Relaxed point defects in K2NbTaO6 (Amm2)

Each is one defect in a periodic cell, named by the atoms that it adds and removes. Nearby atoms may have rearranged, and its site needn't be the most stable one. Unless it was free, the lattice is the bulk crystal's, which may come from another functional.

Nb in place of one K atom (K15Nb9O48Ta8, charge +4), loosely relaxed in r2SCAN:
80
Lattice="-7.9606 5.6756 -5.688 -7.9606 5.6756 5.688 7.9606 5.6756 -5.688" pbc="T T T"
O -1.994 11.413 -8.687
Nb -0.132 11.346 -8.367
O -3.911 9.963 -7.175
O -0.066 9.972 -7.137
O -4.04 12.786 -7.146
O -5.954 8.639 -5.908
O 1.998 8.509 -5.756
O -2.028 8.437 -5.701
Nb -7.907 8.487 -5.669
Ta -4.019 8.478 -5.67
K -5.96 11.307 -5.656
Ta -3.922 14.094 -5.748
O -5.969 14.586 -5.694
Ta 3.985 8.472 -5.616
K -2.023 11.293 -5.617
Nb -0.009 8.477 -5.548
Nb -6.071 5.147 -4.945
O -7.465 6.753 -4.653
O -4.321 6.944 -4.448
O -7.905 12.769 -4.372
O 0.018 7.049 -4.307
O 3.953 7.084 -4.292
O -7.945 9.765 -4.28
O -3.985 9.853 -4.305
O -0.009 9.878 -4.273
O -4.03 12.82 -4.335
O -7.707 15.613 -4.277
O -5.969 5.498 -2.991
O -2.016 5.717 -2.976
O -9.948 11.348 -2.95
O 1.992 5.653 -2.874
K -5.96 8.526 -2.856
K -2.001 8.546 -2.863
K -9.984 8.56 -2.859
K 2.003 8.551 -2.865
O -5.96 11.314 -2.919
O -1.995 11.321 -2.91
Nb 0.037 5.587 -2.835
Ta 3.94 5.619 -2.843
Ta -3.979 11.319 -2.782
Ta -11.952 11.353 -2.799
K -9.944 14.143 -2.828
Ta -3.881 5.695 -2.73
Nb -7.968 11.331 -2.73
K -5.962 14.055 -2.738
O -7.941 7.16 -1.559
O -3.936 4.259 -1.507
O -3.999 7.117 -1.497
O 0.045 7.16 -1.506
O -7.981 9.928 -1.451
O -3.973 9.919 -1.459
O -11.954 9.96 -1.478
O -3.975 12.735 -1.469
O -11.938 12.779 -1.521
O -7.967 12.755 -1.485
O -0.062 4.311 -1.442
O 0.135 10.126 -1.28
O -1.956 2.73 -0.009
K -5.963 5.631 0.015
K -1.987 5.606 0.047
Nb -0.088 8.367 -0.048
O -5.965 8.533 -0.045
O -9.999 8.582 -0.009
O -1.973 8.589 -0.035
K -9.986 11.355 -0.03
K -5.966 11.36 -0.025
K -1.99 11.352 -0.034
Nb -7.936 8.5 0.072
Ta -4.018 8.524 0.052
O -3.964 4.233 1.345
O -7.983 7.066 1.271
O -3.953 7.11 1.322
O -12.207 10.066 1.277
O -7.963 9.915 1.409
O -3.987 9.939 1.39
O -5.953 5.693 2.708
K -9.984 8.473 2.846
K -5.942 8.474 2.818
Nb -7.934 5.701 2.95
O -7.972 7.216 4.051

Nb in place of one K atom (K15Nb9O48Ta8, charge +3, atomic moments summing to 0.9 μB), loosely relaxed in r2SCAN:
80
Lattice="-7.9606 5.6756 -5.688 -7.9606 5.6756 5.688 7.9606 5.6756 -5.688" pbc="T T T"
O -1.995 11.419 -8.67
Nb -0.101 11.329 -8.398
O -3.915 9.962 -7.173
O -0.064 9.963 -7.139
O -4.033 12.787 -7.142
O -5.955 8.639 -5.896
O 1.999 8.511 -5.762
O -2.025 8.441 -5.706
Ta -4.021 8.473 -5.667
K -5.963 11.31 -5.661
Ta -3.935 14.101 -5.723
O -5.963 14.529 -5.702
Nb -7.911 8.469 -5.646
Nb -0.01 8.484 -5.557
Ta 3.983 8.475 -5.62
K -2.018 11.296 -5.632
Nb -6.042 5.174 -5.013
O -7.529 6.791 -4.602
O -4.278 6.958 -4.441
O -7.918 12.754 -4.363
O 0.019 7.055 -4.309
O 3.95 7.085 -4.296
O -7.949 9.774 -4.276
O -3.983 9.857 -4.305
O -0.007 9.884 -4.281
O -4.019 12.8 -4.331
O -7.769 15.632 -4.306
O -5.969 5.558 -2.984
O -2.018 5.718 -2.963
O 1.994 5.657 -2.874
K -9.984 8.55 -2.854
K -5.96 8.515 -2.853
K -1.995 8.537 -2.856
K 1.999 8.542 -2.856
O -9.95 11.343 -2.945
O -5.959 11.317 -2.918
O -1.995 11.324 -2.915
Nb 0.028 5.59 -2.828
Ta 3.949 5.623 -2.839
Ta -3.977 11.319 -2.785
Ta -11.954 11.354 -2.796
K -5.968 14.101 -2.776
K -9.942 14.15 -2.834
Ta -3.908 5.678 -2.745
Nb -7.967 11.333 -2.736
O -3.936 4.255 -1.495
O -3.994 7.11 -1.493
O -7.949 7.151 -1.548
O 0.044 7.156 -1.491
O -7.978 9.93 -1.45
O -3.972 9.92 -1.461
O -11.959 9.966 -1.473
O -3.979 12.737 -1.471
O -11.928 12.789 -1.529
O -7.964 12.757 -1.487
O -0.058 4.304 -1.444
O 0.115 10.094 -1.317
O -1.962 2.735 -0.01
K -5.963 5.633 0.005
K -1.986 5.611 0.04
Nb -0.07 8.385 -0.019
O -5.962 8.536 -0.046
Ta -4.01 8.515 0.046
O -9.994 8.576 -0.013
O -1.977 8.576 -0.037
K -1.987 11.346 -0.025
K -9.983 11.351 -0.022
K -5.967 11.357 -0.021
Nb -7.942 8.489 0.057
O -3.966 4.232 1.35
O -7.979 7.069 1.278
O -3.957 7.107 1.325
O -12.148 10.039 1.29
O -7.961 9.917 1.408
O -3.986 9.936 1.39
O -5.953 5.693 2.7
K -9.983 8.477 2.846
K -5.947 8.477 2.822
Nb -7.932 5.698 2.953
O -7.976 7.208 4.063
